Relaxed crystal structures

LuIrGa2 (Cmcm), relaxed in r2SCAN:
{"group": "Cmcm", "cell": {"a": 4.25, "b": 9.914, "c": 6.661}, "sites": [["Lu", "4c", 0, 0.0823, 0.25], ["Ir", "4c", 0, 0.7954, 0.25], ["Ga", "8f", 0, 0.3655, 0.0529]]}

LuNiAl2 (Cmcm), relaxed in r2SCAN:
{"group": "Cmcm", "cell": {"a": 4.018, "b": 9.816, "c": 6.788}, "sites": [["Lu", "4c", 0, 0.0637, 0.25], ["Ni", "4c", 0, 0.7857, 0.25], ["Al", "8f", 0, 0.3468, 0.0537]]}

LuPdAl2 (Cmcm), relaxed in r2SCAN:
{"group": "Cmcm", "cell": {"a": 4.245, "b": 9.973, "c": 6.857}, "sites": [["Lu", "4c", 0, 0.072, 0.25], ["Pd", "4c", 0, 0.7903, 0.25], ["Al", "8f", 0, 0.3594, 0.0525]]}

LuPaPt2 (Amm2), relaxed in r2SCAN:
{"group": "Amm2", "cell": {"a": 4.416, "b": 3.659, "c": 10.611}, "sites": [["Lu", "2a", 0, 0, 0.14], ["Pt", "2a", 0, 0, 0.4054], ["Pa", "2b", 0.5, 0, 0.8644], ["Pt", "2b", 0.5, 0, 0.5932]]}

LuPaPt2 (Amm2), relaxed in PBEsol:
{"group": "Amm2", "cell": {"a": 4.409, "b": 3.607, "c": 10.509}, "sites": [["Lu", "2a", 0, 0, 0.14], ["Pt", "2a", 0, 0, 0.4056], ["Pa", "2b", 0.5, 0, 0.8636], ["Pt", "2b", 0.5, 0, 0.5918]]}

LuThPd2 (Amm2), relaxed in PBE:
{"group": "Amm2", "cell": {"a": 4.6, "b": 3.758, "c": 10.685}, "sites": [["Lu", "2a", 0, 0, 0.14], ["Pd", "2a", 0, 0, 0.4153], ["Th", "2b", 0.5, 0, 0.8643], ["Pd", "2b", 0.5, 0, 0.5914]]}

LuPaPt2 (Fm-3m), relaxed in r2SCAN:
{"group": "Fm-3m", "cell": {"a": 6.949}, "sites": [["Lu", "4a", 0, 0, 0], ["Pa", "4b", 0.5, 0.5, 0.5], ["Pt", "8c", 0.25, 0.25, 0.25]]}

LuThPt2 (Fm-3m), relaxed in r2SCAN:
{"group": "Fm-3m", "cell": {"a": 7.074}, "sites": [["Lu", "4a", 0, 0, 0], ["Th", "4b", 0.5, 0.5, 0.5], ["Pt", "8c", 0.25, 0.25, 0.25]]}

LuPaPt2 (P21/m), relaxed in r2SCAN:
{"group": "P2_1/m", "cell": {"a": 7.052, "b": 4.351, "c": 5.605, "beta": 89.52}, "sites": [["Lu", "2e", 0.1775, 0.25, 0.1462], ["Pa", "2e", 0.6872, 0.25, 0.3432], ["Pt", "2e", 0.0471, 0.25, 0.6585], ["Pt", "2e", 0.5499, 0.25, 0.8264]]}

LuPaIr2 (Amm2), relaxed in PBE:
{"group": "Amm2", "cell": {"a": 4.301, "b": 3.717, "c": 10.398}, "sites": [["Lu", "2a", 0, 0, 0.14], ["Ir", "2a", 0, 0, 0.4095], ["Pa", "2b", 0.5, 0, 0.8591], ["Ir", "2b", 0.5, 0, 0.5937]]}

LuPaIr2 (Amm2), relaxed in r2SCAN:
{"group": "Amm2", "cell": {"a": 4.261, "b": 3.714, "c": 10.34}, "sites": [["Lu", "2a", 0, 0, 0.14], ["Ir", "2a", 0, 0, 0.4102], ["Pa", "2b", 0.5, 0, 0.8586], ["Ir", "2b", 0.5, 0, 0.5955]]}
